Relaxed structures from a DFT study of SiH3(NiPr2) adsorbed on hydroxylated wurtzite ZnO(10-10), with 3.0 terminal OH, 3.0 bridging OH and 3.0 H2O per nm²

They can include metastable forms and reference structures, such as a clean host or a free molecule. Learned potentials proposed many of the starting structures, and made any amorphous part.

A slab (C6H49NO80SiZn64), relaxed in r2SCAN+rVV10 with the first 88 atoms held:
201
Lattice="12.9027 0 0 0 10.3924 0 0 0 35" pbc="T T F"
H 1.854 4.167 5.003
H 8.318 4.17 5.008
H 1.847 9.373 5
H 8.319 9.37 5.009
H 6.069 4.037 5.57
H 12.515 4.037 5.569
H 6.075 9.238 5.571
H 12.517 9.236 5.568
O 1.286 4.003 5.761
O 5.088 4.026 5.765
O 7.744 4.007 5.762
O 11.533 4.026 5.764
O 1.282 9.206 5.76
O 5.092 9.226 5.764
O 7.747 9.205 5.763
O 11.533 9.224 5.76
H 4.942 3.122 6.176
H 11.389 3.121 6.174
H 4.946 8.321 6.171
H 11.388 8.32 6.169
H 1.544 2.453 6.562
H 7.999 2.456 6.565
H 1.546 7.647 6.561
H 8.002 7.651 6.565
O 4.84 1.925 7.349
O 11.291 1.925 7.347
Zn 1.596 5.087 7.326
Zn 8.048 5.091 7.327
O 4.841 7.121 7.347
O 11.292 7.121 7.347
Zn 1.595 10.286 7.326
Zn 8.048 10.287 7.33
Zn 4.858 0.016 7.388
Zn 11.307 0.016 7.384
O 1.598 1.899 7.387
O 8.049 1.902 7.389
Zn 4.857 5.213 7.388
Zn 11.308 5.212 7.388
O 1.599 7.095 7.386
O 8.051 7.097 7.39
Zn 3.285 2.573 8.286
Zn 6.37 2.577 8.334
Zn 9.738 2.574 8.288
Zn 12.822 2.575 8.333
O 3.223 4.545 8.29
O 9.675 4.546 8.292
Zn 3.287 7.769 8.285
Zn 6.372 7.772 8.333
Zn 9.739 7.77 8.288
Zn 12.823 7.772 8.332
O 3.223 9.742 8.289
O 9.676 9.742 8.292
O 0.008 4.541 8.365
O 6.46 4.542 8.366
O 0.007 9.737 8.365
O 6.46 9.737 8.367
O 3.217 1.942 10.145
O 9.669 1.943 10.146
O 3.217 7.139 10.144
O 9.669 7.139 10.147
O 0 1.941 10.18
O 6.451 1.942 10.181
Zn 0.002 5.164 10.217
Zn 3.221 5.161 10.169
Zn 6.453 5.164 10.218
Zn 9.673 5.161 10.171
O 0 7.138 10.18
O 6.451 7.138 10.181
Zn 0.001 10.359 10.217
Zn 3.221 10.357 10.169
Zn 6.452 10.36 10.218
Zn 9.673 10.357 10.171
Zn 1.617 2.58 11.08
Zn 4.825 2.575 11.082
Zn 8.068 2.58 11.08
Zn 11.278 2.576 11.082
O 1.624 4.546 11.136
O 4.824 4.545 11.131
O 8.075 4.546 11.136
O 11.277 4.545 11.132
Zn 1.617 7.777 11.079
Zn 4.826 7.771 11.081
Zn 8.068 7.777 11.08
Zn 11.279 7.772 11.082
O 1.623 9.742 11.136
O 4.824 9.74 11.131
O 8.075 9.743 11.136
O 11.276 9.74 11.132
O 1.598 1.962 12.952
O 4.845 1.959 12.957
O 8.047 1.964 12.953
O 11.292 1.96 12.957
Zn 1.609 5.191 12.987
Zn 4.845 5.183 12.985
Zn 8.058 5.19 12.99
Zn 11.288 5.181 12.986
O 1.601 7.159 12.95
O 4.846 7.155 12.958
O 8.046 7.159 12.952
O 11.295 7.152 12.952
Zn 1.606 10.386 12.988
Zn 4.842 10.379 12.984
Zn 8.057 10.387 12.989
Zn 11.29 10.381 12.983
Zn 3.217 2.583 13.873
Zn 6.449 2.582 13.919
Zn 9.666 2.583 13.879
Zn 12.9 2.578 13.914
O 0.003 4.555 13.921
O 3.223 4.555 13.9
O 6.455 4.561 13.938
O 9.669 4.555 13.908
Zn 3.22 7.778 13.876
Zn 6.45 7.775 13.924
Zn 9.669 7.78 13.868
Zn 12.9 7.775 13.908
O 0 9.753 13.925
O 3.22 9.751 13.899
O 6.452 9.753 13.93
O 9.671 9.753 13.902
O 3.21 1.958 15.722
O 9.657 1.956 15.726
Zn 3.299 5.189 15.744
O 3.212 7.154 15.724
O 9.67 7.157 15.71
Zn 3.296 10.385 15.743
Zn 9.75 10.383 15.749
O 6.448 1.963 15.796
O 12.898 1.957 15.79
Zn 6.387 5.193 15.799
Zn 9.749 5.195 15.756
Zn 12.834 5.186 15.778
O 6.451 7.166 15.806
O 12.899 7.158 15.782
Zn 6.378 10.381 15.789
Zn 12.83 10.378 15.785
Zn 4.814 2.631 16.696
Zn 11.266 2.623 16.696
O 1.618 4.511 16.686
O 4.83 4.539 16.731
O 8.07 4.522 16.714
O 11.287 4.529 16.72
Zn 1.617 7.702 16.75
Zn 4.813 7.823 16.713
Zn 11.27 7.824 16.701
O 1.616 9.708 16.69
O 4.824 9.735 16.73
O 8.068 9.717 16.692
O 11.282 9.735 16.737
Zn 1.619 2.505 16.755
Zn 8.072 2.51 16.764
Zn 8.088 7.703 16.765
H 1.66 5.067 17.509
H 8.12 5.059 17.547
H 1.666 10.263 17.514
H 8.11 10.266 17.518
H 4.726 0.543 17.907
H 11.177 0.535 17.914
H 4.702 5.716 17.907
H 11.215 5.723 17.895
O 1.927 1.425 18.325
O 4.58 1.446 18.32
O 8.376 1.439 18.34
O 11.034 1.44 18.325
O 1.897 6.619 18.322
O 4.541 6.618 18.32
O 8.446 6.649 18.323
O 11.057 6.625 18.304
H 10.052 6.635 18.449
H 3.597 1.459 18.511
H 10.053 1.458 18.519
H 3.556 6.627 18.501
H 6.487 8.661 18.85
H 1.351 1.592 19.075
H 7.808 1.631 19.09
H 1.304 6.774 19.061
H 8.114 7.024 19.159
H 9.391 9.133 19.271
H 4.97 9.097 19.637
C 6.049 9.021 19.783
H 6.423 10.03 19.97
H 10.447 8.169 20.309
C 9.798 9.046 20.281
H 10.409 9.93 20.475
H 5.874 7.111 20.677
H 7.394 5.213 20.899
C 6.354 8.063 20.929
N 7.803 7.767 21.028
H 8.05 9.821 21.217
C 8.679 8.931 21.311
H 9.668 5.953 21.362
Si 8.23 6.196 21.629
H 4.674 8.706 22.134
C 5.753 8.573 22.239
H 6.178 9.54 22.517
C 9.245 8.921 22.73
H 9.934 8.083 22.871
H 9.807 9.837 22.921
H 8 5.987 23.089
H 5.933 7.872 23.056
H 8.453 8.84 23.475

A slab (C6H49NO80SiZn64), relaxed in r2SCAN+rVV10 with the first 88 atoms held:
201
Lattice="12.9027 0 0 0 10.3924 0 0 0 35" pbc="T T F"
H 1.854 4.167 5.003
H 8.318 4.17 5.008
H 1.847 9.373 5
H 8.319 9.37 5.009
H 6.069 4.037 5.57
H 12.515 4.037 5.569
H 6.075 9.238 5.571
H 12.517 9.236 5.568
O 1.286 4.003 5.761
O 5.088 4.026 5.765
O 7.744 4.007 5.762
O 11.533 4.026 5.764
O 1.282 9.206 5.76
O 5.092 9.226 5.764
O 7.747 9.205 5.763
O 11.533 9.224 5.76
H 4.942 3.122 6.176
H 11.389 3.121 6.174
H 4.946 8.321 6.171
H 11.388 8.32 6.169
H 1.544 2.453 6.562
H 7.999 2.456 6.565
H 1.546 7.647 6.561
H 8.002 7.651 6.565
O 4.84 1.925 7.349
O 11.291 1.925 7.347
Zn 1.596 5.087 7.326
Zn 8.048 5.091 7.327
O 4.841 7.121 7.347
O 11.292 7.121 7.347
Zn 1.595 10.286 7.326
Zn 8.048 10.287 7.33
Zn 4.858 0.016 7.388
Zn 11.307 0.016 7.384
O 1.598 1.899 7.387
O 8.049 1.902 7.389
Zn 4.857 5.213 7.388
Zn 11.308 5.212 7.388
O 1.599 7.095 7.386
O 8.051 7.097 7.39
Zn 3.285 2.573 8.286
Zn 6.37 2.577 8.334
Zn 9.738 2.574 8.288
Zn 12.822 2.575 8.333
O 3.223 4.545 8.29
O 9.675 4.546 8.292
Zn 3.287 7.769 8.285
Zn 6.372 7.772 8.333
Zn 9.739 7.77 8.288
Zn 12.823 7.772 8.332
O 3.223 9.742 8.289
O 9.676 9.742 8.292
O 0.008 4.541 8.365
O 6.46 4.542 8.366
O 0.007 9.737 8.365
O 6.46 9.737 8.367
O 3.217 1.942 10.145
O 9.669 1.943 10.146
O 3.217 7.139 10.144
O 9.669 7.139 10.147
O 0 1.941 10.18
O 6.451 1.942 10.181
Zn 0.002 5.164 10.217
Zn 3.221 5.161 10.169
Zn 6.453 5.164 10.218
Zn 9.673 5.161 10.171
O 0 7.138 10.18
O 6.451 7.138 10.181
Zn 0.001 10.359 10.217
Zn 3.221 10.357 10.169
Zn 6.452 10.36 10.218
Zn 9.673 10.357 10.171
Zn 1.617 2.58 11.08
Zn 4.825 2.575 11.082
Zn 8.068 2.58 11.08
Zn 11.278 2.576 11.082
O 1.624 4.546 11.136
O 4.824 4.545 11.131
O 8.075 4.546 11.136
O 11.277 4.545 11.132
Zn 1.617 7.777 11.079
Zn 4.826 7.771 11.081
Zn 8.068 7.777 11.08
Zn 11.279 7.772 11.082
O 1.623 9.742 11.136
O 4.824 9.74 11.131
O 8.075 9.743 11.136
O 11.276 9.74 11.132
O 1.594 1.962 12.952
O 4.839 1.958 12.954
O 8.051 1.963 12.951
O 11.298 1.961 12.959
Zn 1.606 5.19 12.989
Zn 4.84 5.185 12.982
Zn 8.06 5.191 12.988
Zn 11.295 5.183 12.984
O 1.596 7.159 12.952
O 4.84 7.157 12.956
O 8.049 7.159 12.953
O 11.295 7.156 12.957
Zn 1.606 10.385 12.991
Zn 4.837 10.378 12.984
Zn 8.061 10.387 12.988
Zn 11.296 10.381 12.985
Zn 0.001 2.577 13.928
Zn 3.214 2.582 13.877
Zn 6.447 2.582 13.905
Zn 9.671 2.585 13.872
O 0.002 4.555 13.93
O 3.222 4.555 13.897
O 6.453 4.559 13.925
O 9.673 4.557 13.902
Zn 3.215 7.781 13.877
Zn 6.447 7.775 13.914
Zn 9.67 7.779 13.875
Zn 12.9 7.779 13.918
O 0.001 9.757 13.936
O 3.219 9.752 13.905
O 6.453 9.752 13.92
O 9.674 9.751 13.901
O 3.207 1.961 15.722
O 9.661 1.96 15.72
Zn 3.305 5.189 15.741
Zn 9.752 5.193 15.748
O 3.206 7.153 15.724
O 9.663 7.157 15.725
Zn 9.752 10.387 15.744
O 0 1.967 15.81
O 6.444 1.962 15.778
Zn 6.382 5.188 15.784
Zn 12.832 5.185 15.788
O 6.444 7.159 15.793
O 12.894 7.158 15.793
Zn 3.297 10.39 15.753
Zn 6.381 10.382 15.775
Zn 12.837 10.386 15.799
Zn 8.065 2.509 16.742
Zn 4.816 2.634 16.691
Zn 11.264 2.635 16.703
O 1.628 4.513 16.673
O 4.834 4.543 16.734
O 8.07 4.516 16.689
O 11.281 4.543 16.737
Zn 4.809 7.823 16.699
Zn 11.267 7.828 16.703
O 1.618 9.708 16.697
O 4.836 9.73 16.724
O 8.069 9.71 16.685
O 11.28 9.738 16.739
Zn 1.626 2.502 16.792
Zn 1.618 7.703 16.76
Zn 8.071 7.703 16.756
H 1.661 5.051 17.503
H 8.12 5.068 17.513
H 1.683 10.263 17.523
H 8.107 10.265 17.508
H 4.775 0.54 17.891
H 11.138 0.534 17.898
H 4.711 5.734 17.915
H 11.187 5.74 17.921
O 1.992 1.385 18.315
O 4.616 1.44 18.303
O 8.339 1.427 18.318
O 10.971 1.438 18.305
O 1.9 6.643 18.345
O 4.565 6.638 18.325
O 8.378 6.624 18.325
O 11.037 6.644 18.33
H 3.617 1.434 18.46
H 9.982 1.447 18.481
H 3.584 6.655 18.522
H 10.054 6.654 18.519
H 7.748 1.592 19.057
H 0.297 3.929 19.056
H 7.798 6.785 19.074
H 1.334 6.857 19.092
H 1.595 1.608 19.174
H 2.61 4.16 19.815
H 0.132 0.097 19.969
Si 1.199 3.976 20.237
H 12.013 2.291 20.304
H 3.008 0.56 20.818
H 3.793 2.139 20.828
C 12.593 0.356 20.933
H 11.57 10.367 20.946
N 1.044 2.439 21.016
H 0.809 5.172 21.044
C 12.586 1.87 21.135
C 3.262 1.413 21.448
H 0.247 10.235 21.721
C 2.01 2.029 22.062
H 3.946 1.075 22.23
H 10.857 1.886 22.435
C 11.883 2.259 22.435
H 2.914 3.962 22.482
H 11.851 3.344 22.552
H 1.515 1.256 22.655
C 2.37 3.172 23.01
H 12.386 1.836 23.308
H 1.478 3.614 23.456
H 3.018 2.814 23.813

A slab (C6H49NO80SiZn64), relaxed in r2SCAN+rVV10 with the first 88 atoms held:
201
Lattice="12.9027 0 0 0 10.3924 0 0 0 35" pbc="T T F"
H 1.854 4.167 5.003
H 8.318 4.17 5.008
H 1.847 9.373 5
H 8.319 9.37 5.009
H 6.069 4.037 5.57
H 12.515 4.037 5.569
H 6.075 9.238 5.571
H 12.517 9.236 5.568
O 1.286 4.003 5.761
O 5.088 4.026 5.765
O 7.744 4.007 5.762
O 11.533 4.026 5.764
O 1.282 9.206 5.76
O 5.092 9.226 5.764
O 7.747 9.205 5.763
O 11.533 9.224 5.76
H 4.942 3.122 6.176
H 11.389 3.121 6.174
H 4.946 8.321 6.171
H 11.388 8.32 6.169
H 1.544 2.453 6.562
H 7.999 2.456 6.565
H 1.546 7.647 6.561
H 8.002 7.651 6.565
O 4.84 1.925 7.349
O 11.291 1.925 7.347
Zn 1.596 5.087 7.326
Zn 8.048 5.091 7.327
O 4.841 7.121 7.347
O 11.292 7.121 7.347
Zn 1.595 10.286 7.326
Zn 8.048 10.287 7.33
Zn 4.858 0.016 7.388
Zn 11.307 0.016 7.384
O 1.598 1.899 7.387
O 8.049 1.902 7.389
Zn 4.857 5.213 7.388
Zn 11.308 5.212 7.388
O 1.599 7.095 7.386
O 8.051 7.097 7.39
Zn 3.285 2.573 8.286
Zn 6.37 2.577 8.334
Zn 9.738 2.574 8.288
Zn 12.822 2.575 8.333
O 3.223 4.545 8.29
O 9.675 4.546 8.292
Zn 3.287 7.769 8.285
Zn 6.372 7.772 8.333
Zn 9.739 7.77 8.288
Zn 12.823 7.772 8.332
O 3.223 9.742 8.289
O 9.676 9.742 8.292
O 0.008 4.541 8.365
O 6.46 4.542 8.366
O 0.007 9.737 8.365
O 6.46 9.737 8.367
O 3.217 1.942 10.145
O 9.669 1.943 10.146
O 3.217 7.139 10.144
O 9.669 7.139 10.147
O 0 1.941 10.18
O 6.451 1.942 10.181
Zn 0.002 5.164 10.217
Zn 3.221 5.161 10.169
Zn 6.453 5.164 10.218
Zn 9.673 5.161 10.171
O 0 7.138 10.18
O 6.451 7.138 10.181
Zn 0.001 10.359 10.217
Zn 3.221 10.357 10.169
Zn 6.452 10.36 10.218
Zn 9.673 10.357 10.171
Zn 1.617 2.58 11.08
Zn 4.825 2.575 11.082
Zn 8.068 2.58 11.08
Zn 11.278 2.576 11.082
O 1.624 4.546 11.136
O 4.824 4.545 11.131
O 8.075 4.546 11.136
O 11.277 4.545 11.132
Zn 1.617 7.777 11.079
Zn 4.826 7.771 11.081
Zn 8.068 7.777 11.08
Zn 11.279 7.772 11.082
O 1.623 9.742 11.136
O 4.824 9.74 11.131
O 8.075 9.743 11.136
O 11.276 9.74 11.132
O 8.064 7.157 12.944
Zn 8.063 0 12.985
O 1.596 1.96 12.956
O 4.841 1.958 12.952
O 8.052 1.966 12.952
O 11.295 1.961 12.954
Zn 1.608 5.188 12.995
Zn 4.82 5.18 12.993
Zn 8.054 5.189 12.988
Zn 11.296 5.189 12.985
O 1.598 7.155 12.957
O 4.832 7.151 12.954
O 11.316 7.16 12.969
Zn 1.608 10.378 12.992
Zn 4.836 10.378 12.979
Zn 11.293 10.38 12.979
Zn 3.22 2.599 13.862
Zn 6.448 2.582 13.909
Zn 9.671 2.584 13.875
Zn 12.897 2.596 13.908
O 0 4.574 13.948
O 3.209 4.567 13.944
O 6.445 4.556 13.916
O 9.673 4.556 13.893
Zn 3.211 7.747 13.908
Zn 6.452 7.783 13.874
Zn 9.68 7.786 13.866
O 3.225 9.724 13.885
O 12.897 9.736 13.91
O 6.455 9.76 13.915
O 9.673 9.758 13.902
Zn 0.018 7.759 13.96
Zn 9.751 0.001 15.747
O 3.25 1.958 15.702
O 9.666 1.965 15.725
Zn 9.744 5.194 15.733
O 6.465 7.16 15.737
O 9.68 7.162 15.713
Zn 3.322 10.387 15.714
Zn 6.391 0.006 15.769
O 6.453 1.974 15.788
O 12.867 1.957 15.774
Zn 3.232 5.151 15.832
Zn 6.36 5.192 15.771
Zn 12.859 5.187 15.821
O 3.203 7.123 15.767
Zn 12.8 10.379 15.756
O 0.068 7.174 15.872
Zn 4.846 7.838 16.638
O 1.609 9.789 16.6
Zn 1.626 2.437 16.686
Zn 11.265 2.65 16.704
Zn 4.828 2.653 16.699
O 8.06 4.522 16.672
O 11.269 4.559 16.739
Zn 8.072 7.708 16.718
Zn 11.28 7.826 16.706
O 4.843 9.748 16.718
O 8.069 9.715 16.682
O 11.274 9.735 16.742
Zn 8.076 2.519 16.753
O 1.566 4.438 16.777
O 4.83 4.56 16.754
Zn 1.672 7.783 16.852
H 1.665 10.348 17.429
H 8.093 5.087 17.491
H 8.118 10.262 17.509
H 4.756 0.546 17.881
H 11.183 0.548 17.907
H 11.083 5.744 17.888
H 4.804 5.827 17.976
O 1.958 1.355 18.283
O 4.607 1.442 18.315
O 8.38 1.438 18.324
O 11.039 1.451 18.325
H 0.561 6.018 18.284
O 8.295 6.626 18.301
O 10.917 6.644 18.308
O 4.845 6.749 18.352
H 3.623 1.444 18.493
H 10.057 1.464 18.516
Si 1.454 4.853 18.503
H 9.928 6.661 18.482
H 3.907 7.015 18.609
O 2.436 7.742 18.649
H 2.928 4.871 18.654
H 2.587 8.652 18.928
H 1.347 1.546 19
H 0.75 3.644 18.998
H 7.644 6.78 18.992
H 7.794 1.599 19.068
H 11.778 4.969 20.019
H 12.501 7.474 19.988
H 1.903 6.576 20.092
H 3.539 4.979 20.511
N 1.595 5.665 20.465
C 12.17 4.89 21.032
C 12.774 7.338 21.035
H 2.088 3.068 21.099
H 12.524 3.871 21.188
C 2.744 5.125 21.248
C 0.36 5.919 21.284
H 0.64 8.068 21.298
H 11.888 7.54 21.64
H 11.344 5.073 21.723
H 3.503 7.079 21.792
C 2.421 3.774 21.861
H 3.313 3.364 22.334
H 0.652 5.844 22.336
C 3.258 6.13 22.273
H 1.645 3.849 22.626
H 4.166 5.747 22.743
H 2.533 6.322 23.068
